Relaxed point defects in TeHf2N2 (Immm)

Each is one defect in a periodic cell, named by the atoms that it adds and removes. Nearby atoms may have rearranged, and its site needn't be the most stable one. Unless it was free, the lattice is the bulk crystal's, which may come from another functional.

N in place of one Hf atom (Hf23N25Te12, charge -1), loosely relaxed in r2SCAN:
60
Lattice="8.2245 7.384 0 -2.0561 9.23 -6.2995 -2.0561 9.23 6.2995" pbc="T T T"
N -1.757 10.077 -4.202
Hf 6.217 14.656 -4.081
Hf 2.128 11.14 -3.951
Hf 2.055 14.76 -3.978
N -0.04 7.52 -3.36
N 0.024 14.781 -3.437
N 4.21 14.893 -3.388
N 4.175 11.102 -3.319
N 3.937 18.444 -3.309
N -2.008 9.491 -3.221
N 0.275 11.105 -3.164
N 6.204 12.946 -2.956
N 2.159 9.197 -2.878
N 2.167 13.016 -2.911
N 1.994 16.598 -2.867
N -2.043 13.099 -2.71
Hf 4.167 20.223 -2.361
Hf 0.027 5.529 -2.289
Hf 4.173 9.223 -2.303
Hf -0.052 12.901 -2.297
Hf 4.161 12.998 -2.305
Hf -0.06 16.585 -2.298
Hf 3.904 16.704 -2.292
Hf 0.251 9.302 -2.235
Te 7.669 7.235 -0.115
Te -0.013 3.73 -0.035
Te 0.267 7.446 0.003
Te 4.02 7.408 -0.017
Te -0.611 11.09 0.038
Te 3.71 11.129 -0.01
Te 0.505 14.781 0.006
Te 4.582 14.841 -0.04
Te -0.57 18.485 0.043
Te 3.507 18.52 0.022
Te 4.631 22.143 0.023
Te 0.381 22.161 0.005
Hf 0.004 5.457 2.345
Hf -0.029 9.225 2.33
Hf 4.044 9.28 2.333
Hf -0.02 12.914 2.307
Hf 4.107 12.889 2.309
Hf 0.018 16.615 2.3
Hf 4.127 16.614 2.285
Hf 4.135 20.304 2.31
N -2.057 12.934 2.936
N 2.01 12.934 2.916
N 6.13 12.89 2.851
N 2.071 16.621 2.875
N 6.162 16.603 2.9
N 2.014 9.229 2.969
N 4.086 14.768 3.338
N -0.02 7.37 3.389
N -0.024 11.084 3.4
N 4.044 11.109 3.39
N -0.021 14.805 3.364
N 4.143 18.45 3.373
Hf 6.157 14.738 3.924
Hf -2.063 11.083 4.028
Hf 2.018 11.089 4.012
Hf 2.069 14.772 3.953

N in place of one Hf atom (Hf23N25Te12, charge -3), loosely relaxed in r2SCAN:
60
Lattice="8.2245 7.384 0 -2.0561 9.23 -6.2995 -2.0561 9.23 6.2995" pbc="T T T"
Hf 6.196 14.714 -4.109
Hf 2.091 11.121 -4.005
Hf 2.049 14.781 -4.009
N 0.001 7.441 -3.481
N 0.008 14.789 -3.48
N 4.149 14.804 -3.46
N 0.151 11.113 -3.378
N 4.159 11.11 -3.39
N 3.977 18.467 -3.367
N 6.196 12.957 -2.979
N 2.126 9.246 -2.934
N 2.11 12.981 -2.937
N 2.01 16.606 -2.927
N 6.167 16.58 -2.938
N -2.06 13.14 -2.725
Hf 0.031 5.544 -2.362
Hf 0.04 9.336 -2.418
Hf -0.055 12.883 -2.394
Hf 4.134 12.984 -2.365
Hf -0.034 16.604 -2.371
Hf 4.077 16.699 -2.392
Hf 4.17 20.243 -2.397
Hf 4.132 9.258 -2.343
N -2.024 9.514 -1.691
Te 0.325 3.788 -0.094
Te 7.868 7.352 -0.117
Te -0.294 7.451 -0.061
Te 3.703 7.403 -0.05
Te 4.507 11.084 -0.037
Te 0.39 11.155 0.003
Te 3.913 14.75 -0.022
Te 0.058 14.828 -0.03
Te -0.362 18.507 -0.037
Te 3.722 18.529 0.004
Te 0.385 22.194 -0.043
Te 4.388 22.183 -0.014
Hf -0.018 5.498 2.319
Hf -0.012 9.237 2.272
Hf 4.09 9.252 2.29
Hf 0.016 12.934 2.281
Hf 4.128 12.919 2.29
Hf -0.007 16.648 2.282
Hf 4.099 16.643 2.269
Hf 4.131 20.322 2.282
N 6.132 12.925 2.838
N 6.161 16.64 2.823
N 2.022 9.245 2.886
N -2.045 12.946 2.856
N 2.035 12.956 2.892
N 2.068 16.636 2.861
N -0.012 11.098 3.35
N 0.007 14.814 3.339
N 4.098 14.791 3.335
N -0.02 7.403 3.352
N 4.058 11.101 3.351
N 4.134 18.475 3.353
Hf 2.049 11.089 3.949
Hf 2.06 14.797 3.939
Hf 6.145 14.822 3.911
Hf -2.046 11.095 3.978

N in place of one Hf atom (Hf23N25Te12, charge -5), loosely relaxed in r2SCAN:
60
Lattice="8.2245 7.384 0 -2.0561 9.23 -6.2995 -2.0561 9.23 6.2995" pbc="T T T"
Hf 2.048 11.121 -3.962
Hf 2.062 14.804 -3.986
Hf 6.188 14.842 -3.96
N 0.036 7.409 -3.487
N 0.008 14.799 -3.457
N 4.101 14.785 -3.487
N 4.14 11.097 -3.376
N -2.05 9.405 -3.261
N 0.148 11.143 -3.344
N 3.955 18.539 -3.328
N 2.09 9.241 -2.903
N 6.18 12.9 -2.92
N 2.101 12.989 -2.916
N 2.037 16.614 -2.91
N -2.072 13.179 -2.717
Hf -0.128 9.314 -2.413
Hf -0.078 12.894 -2.394
Hf 4.124 13.004 -2.361
Hf 0.002 16.597 -2.362
Hf 4.258 16.713 -2.424
Hf 4.162 20.304 -2.379
Hf -0.025 5.551 -2.339
Hf 4.111 9.259 -2.337
N 6.175 15.861 -2.029
Te -0.225 3.769 -0.081
Te -3.783 18.366 -0.145
Te 3.744 3.723 -0.032
Te 0.408 7.431 -0.004
Te 4.507 7.39 -0.027
Te 4.005 11.076 -0.012
Te 0.053 11.151 0.003
Te 3.788 14.747 0.018
Te -0.276 14.843 -0.006
Te 0.355 18.515 -0.014
Te 4.375 18.45 0.011
Te 3.755 22.155 -0.023
Hf -0.02 5.509 2.307
Hf 0.018 9.221 2.282
Hf 4.124 9.26 2.343
Hf -0.025 12.949 2.31
Hf 4.09 12.941 2.31
Hf 4.112 16.636 2.295
Hf -0.016 16.666 2.319
Hf 4.108 20.337 2.309
N -2.056 9.243 2.828
N 6.128 12.946 2.801
N 2.022 9.254 2.926
N -2.056 12.946 2.876
N 2.016 12.963 2.897
N 2.069 16.632 2.888
N -0.007 7.398 3.347
N -0.019 11.105 3.36
N 4.04 11.142 3.386
N -0.001 14.805 3.386
N 4.097 14.791 3.382
N 4.126 18.466 3.379
Hf 6.177 14.809 3.919
Hf -2.051 11.078 3.994
Hf 2.039 11.102 3.967
Hf 2.042 14.8 3.958

N in place of one Hf atom (Hf23N25Te12, charge -2, atomic moments summing to 0.7 μB), loosely relaxed in r2SCAN:
60
Lattice="8.2245 7.384 0 -2.0561 9.23 -6.2995 -2.0561 9.23 6.2995" pbc="T T T"
N -1.441 9.417 -4.275
Hf 2.081 11.16 -3.986
Hf 6.172 14.637 -3.974
Hf 2.083 14.763 -3.962
N 0.028 7.324 -3.39
N 0.033 14.811 -3.448
N 4.141 14.771 -3.378
N 4.139 11.103 -3.348
N 0.21 11.203 -3.275
N 3.976 18.494 -3.342
N 6.098 16.623 -3.077
N 2.082 9.23 -2.974
N 2.123 13.004 -2.875
N 2.046 16.625 -2.915
N 6.193 12.877 -2.84
N -2.05 13.187 -2.695
Hf 0 9.345 -2.512
Hf 4.077 16.711 -2.363
Hf 4.184 20.254 -2.373
Hf 0.043 5.515 -2.292
Hf 4.084 9.238 -2.341
Hf -0.052 12.929 -2.308
Hf 4.115 12.957 -2.273
Hf -0.004 16.614 -2.337
Te 0.172 7.513 -0.074
Te 0.11 3.711 -0.022
Te 4.03 7.405 -0.045
Te -0.493 11.101 0
Te 3.829 11.094 0.004
Te 0.42 14.818 -0.001
Te 4.458 14.869 0.013
Te -0.627 18.487 -0.007
Te 3.618 18.527 0.002
Te 0.314 22.17 -0.009
Te 4.457 22.2 0.01
Te 7.557 7.578 0.269
Hf 0.026 5.514 2.333
Hf -0.024 9.24 2.331
Hf 4.09 9.277 2.327
Hf 0.012 12.933 2.284
Hf 4.122 12.925 2.316
Hf -0.029 16.601 2.306
Hf 4.131 16.625 2.357
Hf 4.114 20.305 2.353
N 2.023 9.254 2.928
N -2.044 12.921 2.886
N 2.047 12.945 2.885
N 6.148 12.963 2.851
N 2.076 16.62 2.892
N -2.052 9.243 2.992
N 0 7.396 3.39
N -0.005 11.114 3.381
N 4.072 11.13 3.387
N 0.025 14.763 3.383
N 4.122 14.782 3.417
N 4.124 18.479 3.429
Hf -2.033 11.144 4.019
Hf 2.044 11.093 3.983
Hf 6.193 14.728 3.972
Hf 2.063 14.778 3.961

N in place of one Hf atom (Hf23N25Te12, charge -4, atomic moments summing to 0.7 μB), loosely relaxed in r2SCAN:
60
Lattice="8.2245 7.384 0 -2.0561 9.23 -6.2995 -2.0561 9.23 6.2995" pbc="T T T"
Hf 6.189 14.759 -4.085
Hf 2.066 11.108 -3.988
Hf 2.05 14.787 -3.994
N 0.023 7.414 -3.48
N 0.003 14.789 -3.473
N 4.124 14.788 -3.481
N 0.139 11.106 -3.373
N 4.148 11.108 -3.392
N 3.975 18.481 -3.391
N 6.19 12.955 -2.972
N 6.176 16.496 -2.975
N 2.122 9.243 -2.921
N 2.096 12.977 -2.928
N 2.005 16.611 -2.922
N -2.06 13.144 -2.734
Hf 0.023 5.54 -2.365
Hf -0.027 9.33 -2.405
Hf -0.067 12.87 -2.397
Hf 4.13 12.99 -2.377
Hf -0.027 16.602 -2.368
Hf 4.14 16.722 -2.423
Hf 4.18 20.255 -2.406
Hf 4.126 9.262 -2.343
N -2.059 9.661 -1.722
Te 0.277 3.778 -0.099
Te 7.912 7.327 -0.127
Te -0.158 7.426 -0.04
Te 3.807 7.404 -0.042
Te 4.452 11.074 -0.038
Te 0.381 11.168 0.032
Te 0.098 14.844 -0.025
Te 4.023 14.762 -0.029
Te -0.394 18.513 -0.032
Te 3.658 18.513 0.018
Te 4.365 22.148 -0.048
Te 0.345 22.176 -0.041
Hf -0.012 5.501 2.312
Hf -0.01 9.236 2.27
Hf 4.098 9.25 2.304
Hf 0.015 12.932 2.286
Hf 4.122 12.919 2.288
Hf -0.011 16.654 2.299
Hf 4.097 16.653 2.264
Hf 4.119 20.331 2.274
N -2.05 12.948 2.841
N 6.13 12.924 2.823
N 6.16 16.637 2.82
N 2.018 9.247 2.894
N 2.036 12.952 2.895
N 2.074 16.633 2.876
N 4.098 14.786 3.331
N 4.132 18.479 3.349
N -0.022 7.4 3.351
N -0.016 11.1 3.357
N 4.055 11.108 3.362
N 0.013 14.806 3.356
Hf 2.062 14.793 3.942
Hf 6.146 14.814 3.912
Hf -2.055 11.099 3.977
Hf 2.047 11.089 3.954

Te in place of one N atom (Hf24N23Te13, charge +1), loosely relaxed in r2SCAN:
60
Lattice="8.2245 7.384 0 -2.0561 9.23 -6.2995 -2.0561 9.23 6.2995" pbc="T T T"
Te -1.956 9.233 -6.242
Hf 2.154 11.126 -4.086
Hf 1.953 14.712 -4.09
Hf -2.072 11.103 -3.911
Hf 6.186 14.732 -3.912
N 0.08 7.446 -3.414
N 0.067 11.002 -3.42
N 4.163 11.151 -3.401
N -0.051 14.687 -3.401
N 4.046 14.837 -3.423
N 4.035 18.39 -3.414
N 2.283 9.232 -3.078
N 1.832 16.605 -3.083
N 2.057 12.92 -2.969
N -2.081 12.852 -2.864
N 6.197 12.99 -2.857
Hf 4.236 9.236 -2.36
Hf -0.12 16.602 -2.363
Hf 0.076 5.578 -2.317
Hf 0.464 9.239 -2.307
Hf 0.017 12.874 -2.322
Hf 4.091 12.967 -2.325
Hf 3.65 16.59 -2.308
Hf 4.039 20.264 -2.323
Te 6.157 16.599 -1.567
Te 4.335 7.398 -0.079
Te -0.037 18.426 -0.084
Te 0.007 3.636 0.019
Te 4.004 3.691 -0.047
Te 0.427 7.294 0.05
Te 0.558 11.137 0.026
Te 4.424 11.109 -0.049
Te -0.407 14.738 -0.047
Te 3.518 14.709 0.022
Te 3.943 22.202 0.014
Te 3.8 18.559 0.06
Hf 4.027 9.272 2.204
Hf 0.091 16.563 2.205
Hf -0.033 5.482 2.303
Hf -0.018 9.241 2.254
Hf 0.011 12.927 2.291
Hf 4.098 12.914 2.29
Hf 4.135 16.6 2.256
Hf 4.146 20.356 2.313
N -2.055 9.227 2.867
N 2.001 9.247 2.853
N 2.057 12.919 2.906
N 6.149 12.88 2.908
N -2.035 12.961 2.919
N 2.114 16.592 2.856
N -0.046 7.366 3.32
N 4.162 18.475 3.328
N -0.018 11.081 3.355
N 4.077 11.054 3.352
N 0.041 14.785 3.353
N 4.135 14.757 3.353
Hf 2.025 11.062 3.946
Hf 2.092 14.777 3.948
Hf -2.038 11.078 3.966
Hf 6.157 14.759 3.964

Te in place of one Hf atom (Hf23N24Te13, charge -2), loosely relaxed in r2SCAN:
60
Lattice="8.2245 7.384 0 -2.0561 9.23 -6.2995 -2.0561 9.23 6.2995" pbc="T T T"
Te 5.396 17.868 -4.583
Hf 2.052 11.076 -3.974
Hf 2.029 14.717 -3.976
Hf 6.138 14.717 -4.006
N -0.028 7.415 -3.441
N 0.105 11.084 -3.37
N 4.094 14.72 -3.363
N 0.003 14.762 -3.443
N 4.127 11.059 -3.344
N 3.956 18.504 -3.067
N 6.077 16.587 -2.994
N 2.056 9.213 -2.894
N 2.073 12.922 -2.898
N 6.164 12.911 -2.92
N 2.039 16.567 -2.918
N -2.094 13.152 -2.697
Hf -0.013 5.539 -2.357
Hf -0.039 9.307 -2.401
Hf -0.086 12.843 -2.372
Hf 4.091 9.22 -2.296
Hf 4.087 12.91 -2.301
Hf -0.017 16.57 -2.336
Hf 4.049 16.556 -2.237
Hf 4.163 20.374 -2.237
Te -3.18 18.323 -0.167
Te 0.118 3.817 -0.11
Te -0.375 7.476 -0.058
Te 3.926 3.652 -0.018
Te 3.868 7.378 -0.011
Te 0.457 11.11 -0.01
Te -0.41 14.828 0.002
Te 3.667 14.757 0.02
Te 0.678 18.464 -0.007
Te 3.683 22.16 0.022
Te 4.448 11.072 0.06
Te 4.664 18.439 0.077
Hf -0.025 5.496 2.335
Hf 0.01 9.222 2.286
Hf 0.003 12.941 2.28
Hf 4.097 12.921 2.342
Hf -0.023 16.635 2.301
Hf 4.108 20.272 2.339
Hf 4.096 9.238 2.378
Hf 4.116 16.646 2.351
N -2.045 9.241 2.894
N 2.046 9.228 2.928
N -2.053 12.924 2.879
N 2.03 12.949 2.908
N 6.129 12.952 2.878
N 2.054 16.627 2.908
N 0.009 7.385 3.337
N 0.009 11.096 3.338
N 4.066 11.125 3.407
N -0.009 14.795 3.359
N 4.101 14.793 3.426
N 4.126 18.453 3.462
Hf 6.168 14.786 3.947
Hf -1.997 11.095 3.989
Hf 2.056 11.086 3.987
Hf 2.026 14.787 3.975

Te in place of one Hf atom (Hf23N24Te13, charge -4), loosely relaxed in r2SCAN:
60
Lattice="8.2245 7.384 0 -2.0561 9.23 -6.2995 -2.0561 9.23 6.2995" pbc="T T T"
Te 4.839 17.861 -4.807
Hf 2.044 11.065 -3.958
Hf 2.053 14.733 -3.981
Hf 6.16 14.841 -3.894
N 0.045 7.411 -3.464
N 0.093 11.041 -3.351
N 4.139 11.064 -3.372
N 0.009 14.746 -3.448
N 4.087 14.69 -3.389
N 3.925 18.545 -2.975
N 2.109 9.21 -2.906
N 2.066 12.91 -2.903
N 6.187 12.931 -2.908
N 2.033 16.568 -2.949
N -2.094 13.152 -2.698
N 6.193 16.277 -2.478
Hf 0.018 5.547 -2.375
Hf -0.094 12.823 -2.395
Hf 0.008 16.569 -2.366
Hf 4.11 9.224 -2.303
Hf -0.042 9.269 -2.335
Hf 4.103 12.917 -2.324
Hf 4.179 16.588 -2.31
Hf 4.16 20.432 -2.242
Te -3.365 18.332 -0.168
Te 0.232 3.837 -0.131
Te 3.645 7.344 -0.068
Te -0.283 7.421 0.018
Te 0.376 11.133 0.001
Te 4.33 11.096 0.005
Te -0.34 14.798 -0.024
Te 3.733 14.771 0.027
Te 0.53 18.479 -0.031
Te 3.78 22.164 0.028
Te 4.553 18.459 0.11
Hf -0.007 5.493 2.322
Hf 0.021 9.216 2.283
Hf 0.017 12.942 2.276
Hf 4.103 12.948 2.32
Hf -0.003 16.651 2.286
Hf 4.139 16.654 2.349
Hf 4.136 9.233 2.363
Hf 4.125 20.297 2.351
N 6.142 12.959 2.847
N -2.03 9.247 2.895
N 2.049 9.237 2.907
N -2.032 12.932 2.869
N 2.041 12.954 2.89
N 2.089 16.628 2.899
N 0.021 7.382 3.337
N 0.019 11.102 3.341
N 0.02 14.795 3.324
N 4.068 11.146 3.382
N 4.117 14.789 3.423
N 4.149 18.468 3.468
Hf 6.193 14.793 3.939
Hf -1.983 11.105 4.002
Hf 2.072 11.094 3.955
Hf 2.039 14.807 3.963
Te 1.981 12.873 6.278

Te in place of one Hf atom (Hf23N24Te13, charge -3, atomic moments summing to 0.7 μB), loosely relaxed in r2SCAN:
60
Lattice="8.2245 7.384 0 -2.0561 9.23 -6.2995 -2.0561 9.23 6.2995" pbc="T T T"
Hf 2.042 11.067 -3.967
Hf 2.038 14.738 -3.99
Hf 6.168 14.8 -3.92
N 0.034 7.399 -3.45
N 0.093 11.057 -3.358
N 4.135 11.066 -3.368
N 4.09 14.729 -3.418
N 0.006 14.757 -3.439
N 3.957 18.497 -3.02
N 2.092 9.211 -2.908
N 2.069 12.922 -2.914
N 6.181 12.921 -2.903
N 2.044 16.571 -2.94
N -2.094 13.154 -2.692
N 6.153 16.342 -2.605
Hf 0.008 5.55 -2.366
Hf -0.057 9.285 -2.359
Hf -0.089 12.833 -2.385
Hf 0.011 16.573 -2.353
Hf 4.098 9.224 -2.307
Hf 4.096 12.923 -2.336
Hf 4.156 16.551 -2.244
Hf 4.163 20.401 -2.236
Te 0.234 3.814 -0.103
Te 3.711 7.348 -0.053
Te -3.382 18.318 -0.132
Te -0.287 7.416 -0.003
Te 0.361 11.105 -0.001
Te 4.328 11.114 0.002
Te -0.349 14.81 -0.007
Te 3.717 14.781 0.016
Te 0.523 18.459 -0.025
Te 3.77 22.125 0.019
Te 4.546 18.457 0.11
Te 7.05 8.885 1.452
Hf -0.01 5.509 2.344
Hf 0.022 9.214 2.293
Hf 0.012 12.938 2.286
Hf 4.107 12.928 2.323
Hf -0.004 16.639 2.297
Hf 4.134 9.214 2.352
Hf 4.13 16.651 2.353
Hf 4.122 20.288 2.353
N -2.033 9.24 2.899
N 2.059 9.228 2.904
N -2.038 12.922 2.884
N 2.044 12.946 2.892
N 6.139 12.948 2.863
N 2.081 16.624 2.902
N 0.014 14.785 3.348
N 0.017 7.386 3.361
N 0.022 11.089 3.354
N 4.083 11.122 3.375
N 4.114 14.786 3.418
N 4.142 18.458 3.476
Hf 6.178 14.781 3.947
Hf -1.99 11.089 3.993
Hf 2.079 11.083 3.958
Hf 2.043 14.793 3.966
Te 1.978 12.895 6.269

Hf in place of one N atom (Hf25N23Te12, charge +1), loosely relaxed in r2SCAN:
60
Lattice="8.2245 7.384 0 -2.0561 9.23 -6.2995 -2.0561 9.23 6.2995" pbc="T T T"
Hf 6.157 14.664 -4.284
Hf 2.054 11.091 -4.048
Hf -2.058 11.177 -4.035
Hf 2.073 14.784 -3.971
N -0.037 11.075 -3.397
N 4.088 11.051 -3.439
N 0.015 14.8 -3.394
N 4.155 18.454 -3.425
N 4.254 14.851 -3.251
N -0.168 7.45 -3.247
N 2.032 12.935 -2.965
N 2.065 9.24 -2.94
N -2.05 12.948 -2.938
N 2.031 16.645 -2.922
N 6.157 12.933 -2.832
Hf 0.04 5.488 -2.31
Hf 4.143 9.239 -2.35
Hf 0.142 9.316 -2.271
Hf -0.005 12.95 -2.33
Hf 4.05 12.86 -2.319
Hf -0.013 16.639 -2.313
Hf 3.966 16.706 -2.255
Hf 4.109 20.309 -2.336
Hf 6.146 14.805 -1.6
Te 3.535 22.066 -0.062
Te -0.291 3.681 0.001
Te 3.657 3.713 -0.004
Te 0.338 7.394 0.032
Te 4.469 7.371 -0.001
Te 0.283 11.131 0.003
Te 4.123 11.09 -0.014
Te -0.507 14.813 -0.001
Te 3.683 14.78 0.028
Te -3.635 18.489 -0.025
Te 0.495 18.46 -0.008
Te 4.592 18.48 -0.016
Hf -0.002 5.575 2.328
Hf 0.018 9.261 2.324
Hf 4.098 9.26 2.28
Hf 0.002 12.923 2.303
Hf 4.101 12.942 2.333
Hf -0.023 16.628 2.321
Hf 4.109 16.64 2.31
Hf 4.103 20.385 2.328
N 2.067 9.246 2.887
N -2.037 12.897 2.878
N 2.063 12.929 2.918
N 6.172 12.946 2.9
N 2.031 16.625 2.88
N 6.166 16.62 2.873
N -0.003 7.413 3.4
N 0.018 11.08 3.395
N 4.125 11.076 3.376
N 0.006 14.79 3.359
N 4.108 14.792 3.392
N 4.11 18.466 3.394
Hf -2.06 11.087 3.955
Hf 2.06 11.091 3.994
Hf 2.046 14.791 3.972
Hf 6.162 14.802 3.975

Hf in place of one N atom (Hf25N23Te12, charge +3, atomic moments summing to 1.5 μB), loosely relaxed in r2SCAN:
60
Lattice="8.2245 7.384 0 -2.0561 9.23 -6.2995 -2.0561 9.23 6.2995" pbc="T T T"
Hf 6.162 14.68 -4.182
Hf 2.054 11.104 -4.09
Hf -2.055 11.237 -4.109
Hf 2.052 14.787 -4.012
N -0.039 11.064 -3.426
N 4.104 11.08 -3.445
N 0.023 14.799 -3.402
N 4.197 18.44 -3.413
N -0.109 7.431 -3.253
N 4.21 14.828 -3.299
N 2.096 9.263 -2.954
N 2.035 12.93 -2.98
N -2.043 12.959 -2.948
N 2.051 16.645 -2.925
N 6.182 12.954 -2.776
Hf 0.137 5.454 -2.33
Hf 4.145 9.248 -2.319
Hf 0.188 9.33 -2.312
Hf 4.018 12.845 -2.342
Hf -0.012 12.954 -2.336
Hf -0.005 16.641 -2.32
Hf 3.976 16.7 -2.304
Hf 4.116 20.315 -2.317
Hf 6.276 14.761 -1.43
Te -0.566 3.739 -0.011
Te 3.541 3.741 -0.02
Te 0.587 7.356 0.007
Te 4.616 7.382 -0.005
Te -0.18 11.034 -0.024
Te 3.736 11.092 -0.025
Te -0.299 14.8 -0.011
Te 3.782 14.78 0.022
Te -3.624 18.486 0.021
Te 0.372 18.455 -0.016
Te 4.269 18.503 0.015
Te 3.591 22.117 -0.025
Hf -0.002 5.576 2.319
Hf 0.025 9.259 2.323
Hf 4.101 9.263 2.263
Hf 0.044 12.903 2.277
Hf 4.122 12.921 2.336
Hf 0.04 16.635 2.298
Hf 4.136 16.663 2.337
Hf 4.126 20.347 2.349
N 2.084 9.248 2.875
N -2.048 9.251 2.902
N -2.016 12.901 2.883
N 2.083 12.918 2.912
N 6.181 12.95 2.919
N 2.054 16.64 2.896
N 0.046 14.778 3.321
N 0.006 7.41 3.397
N 0.032 11.076 3.391
N 4.15 11.061 3.375
N 4.123 14.789 3.381
N 4.128 18.498 3.408
Hf -2.024 11.078 3.994
Hf 2.07 11.083 3.999
Hf 2.088 14.782 3.979
Hf 6.174 14.796 4

Hf in place of one N atom (Hf25N23Te12, charge +5), loosely relaxed in r2SCAN:
60
Lattice="8.2245 7.384 0 -2.0561 9.23 -6.2995 -2.0561 9.23 6.2995" pbc="T T T"
Hf 2.009 11.095 -4.114
Hf -2.08 11.155 -4.075
Hf 1.977 14.85 -4.059
Hf 6.144 14.762 -4.006
N -0.038 7.433 -3.47
N 4.084 11.138 -3.48
N -0.073 11.051 -3.442
N 0.001 14.836 -3.383
N 4.109 14.826 -3.436
N 4.157 18.459 -3.393
N 2.043 9.269 -2.986
N -2.061 12.968 -2.97
N 1.946 12.952 -3.031
N 2.057 16.661 -2.89
Hf 0.189 5.588 -2.474
Hf 3.884 12.951 -2.474
Hf 4.097 9.248 -2.398
Hf 0.103 9.288 -2.389
N 6.151 13.008 -2.425
Hf -0.044 12.951 -2.332
Hf -0.031 16.665 -2.285
Hf 4.011 16.657 -2.335
Hf 4.121 20.334 -2.349
Hf 6.127 13.074 -0.397
Te 0.064 3.806 -0.016
Te 3.987 3.767 -0.041
Te 0.019 7.472 -0.028
Te 4.009 7.507 -0.036
Te 0.4 11.063 -0.047
Te 4.184 11.106 -0.026
Te -0.352 14.769 -0.047
Te 3.809 14.759 -0.022
Te -3.988 18.5 0.003
Te 0.409 18.5 -0.037
Te 4.527 18.499 -0.018
Te 3.873 22.189 0.057
Hf 0.048 12.925 2.243
Hf 0.038 16.674 2.182
Hf 0.029 9.311 2.332
Hf 4.089 9.252 2.337
Hf 4.127 16.696 2.287
Hf 4.124 20.291 2.325
Hf 0.03 5.608 2.358
Hf 4.067 12.961 2.375
N 6.166 12.979 2.769
N 2.06 16.685 2.828
N -2.053 9.282 2.883
N 2.064 9.275 2.907
N -2.048 12.983 2.86
N 2.046 12.954 2.913
N 0.074 14.828 3.278
N -0.003 7.448 3.403
N 0.003 11.122 3.389
N 4.129 11.109 3.399
N 4.108 14.832 3.365
N 4.114 18.512 3.38
Hf -2.028 11.089 3.962
Hf 2.067 11.114 4.002
Hf 2.07 14.831 3.955
Hf 6.16 14.841 3.955

Hf in place of one N atom (Hf25N23Te12, charge -3), loosely relaxed in r2SCAN:
60
Lattice="8.2245 7.384 0 -2.0561 9.23 -6.2995 -2.0561 9.23 6.2995" pbc="T T T"
Hf -2.057 11.107 -4.066
Hf 6.119 14.806 -4.078
Hf 1.988 11.121 -4.001
Hf 2.011 14.804 -4.004
N 4.025 14.666 -3.66
N 4.07 11.097 -3.496
N 4.141 18.454 -3.479
N -0.08 11.055 -3.399
N -0.06 14.792 -3.328
N -0.141 7.456 -3.085
N -2.081 12.94 -2.957
N 2.05 9.284 -2.898
N 1.941 12.911 -2.927
N 2.025 16.618 -2.925
N 6.174 12.925 -2.727
Hf 4.055 12.934 -2.453
Hf 4.292 16.527 -2.498
Hf 4.134 9.293 -2.383
Hf 4.124 20.266 -2.356
Hf 0.086 5.418 -2.347
Hf -0.072 12.96 -2.318
Hf 0.026 16.636 -2.309
Hf 0.099 9.334 -2.185
Hf 6.408 14.605 -1.286
Te 4.604 7.382 -0.055
Te 3.693 22.155 -0.052
Te 3.626 3.727 -0.029
Te -0.423 3.77 -0.024
Te 0.008 11.143 0.046
Te 3.916 11.055 -0.007
Te -0.341 14.839 0.026
Te 3.786 14.751 -0.032
Te -3.64 18.487 -0.04
Te 0.379 18.473 0.018
Te 4.322 18.463 -0.043
Te 0.694 7.41 0.121
Hf -0.026 5.596 2.339
Hf 0.038 9.24 2.345
Hf 4.149 9.2 2.334
Hf 0.038 12.917 2.311
Hf 4.111 12.915 2.316
Hf 4.114 16.69 2.278
Hf 4.124 20.421 2.333
Hf -0.063 16.666 2.405
N -2.021 12.87 2.804
N -2.055 9.28 2.864
N 2.061 9.259 2.938
N 2.09 12.923 2.925
N 6.156 12.935 2.918
N 2.04 16.679 2.872
N 4.113 14.809 3.308
N -0.027 7.431 3.414
N 0.028 11.093 3.405
N 4.127 11.06 3.39
N 0.061 14.79 3.353
N 4.115 18.51 3.395
Hf -2.062 11.096 3.936
Hf 2.083 14.826 3.934
Hf 2.073 11.085 3.994
Hf 6.14 14.801 3.955

Hf in place of one N atom (Hf25N23Te12, charge +2, atomic moments summing to 0.8 μB), relaxed in r2SCAN:
60
Lattice="8.2245 7.384 0 -2.0561 9.23 -6.2995 -2.0561 9.23 6.2995" pbc="T T T"
Hf 6.163 14.705 -4.251
Hf 2.058 11.096 -4.069
Hf -2.059 11.202 -4.063
Hf 2.058 14.784 -3.988
N -0.037 11.071 -3.405
N 4.092 11.055 -3.439
N 0.019 14.8 -3.401
N 4.168 18.451 -3.414
N 4.254 14.847 -3.256
N -0.161 7.447 -3.248
N 2.037 12.936 -2.972
N 2.073 9.241 -2.945
N -2.046 12.951 -2.94
N 2.037 16.64 -2.921
N 6.165 12.931 -2.804
Hf 0.067 5.477 -2.318
Hf 4.144 9.241 -2.34
Hf 0.167 9.325 -2.286
Hf -0.006 12.949 -2.332
Hf 4.043 12.851 -2.327
Hf -0.014 16.639 -2.314
Hf 3.961 16.711 -2.268
Hf 4.11 20.314 -2.326
Hf 6.169 14.785 -1.533
Te -0.401 3.692 -0.001
Te 3.591 3.723 -0.011
Te 0.414 7.376 0.012
Te 4.543 7.358 -0.001
Te 0.163 11.11 -0.006
Te 3.99 11.094 -0.02
Te -0.477 14.807 -0.004
Te 3.693 14.774 0.019
Te -3.597 18.482 -0.008
Te 0.486 18.462 -0.012
Te 4.513 18.491 -0.007
Te 3.52 22.093 -0.04
Hf -0.003 5.57 2.325
Hf 0.023 9.263 2.322
Hf 4.098 9.262 2.273
Hf 0.016 12.919 2.296
Hf 4.105 12.934 2.335
Hf 0.008 16.629 2.304
Hf 4.12 16.65 2.316
Hf 4.114 20.371 2.34
N -2.055 9.239 2.879
N 2.074 9.244 2.882
N -2.029 12.895 2.889
N 2.069 12.926 2.915
N 6.177 12.946 2.905
N 2.039 16.627 2.879
N 0.016 14.791 3.348
N 0.001 7.412 3.392
N 0.024 11.077 3.394
N 4.135 11.071 3.375
N 4.114 14.791 3.385
N 4.116 18.477 3.397
Hf -2.046 11.085 3.968
Hf 2.064 11.088 3.997
Hf 2.061 14.789 3.974
Hf 6.167 14.799 3.981
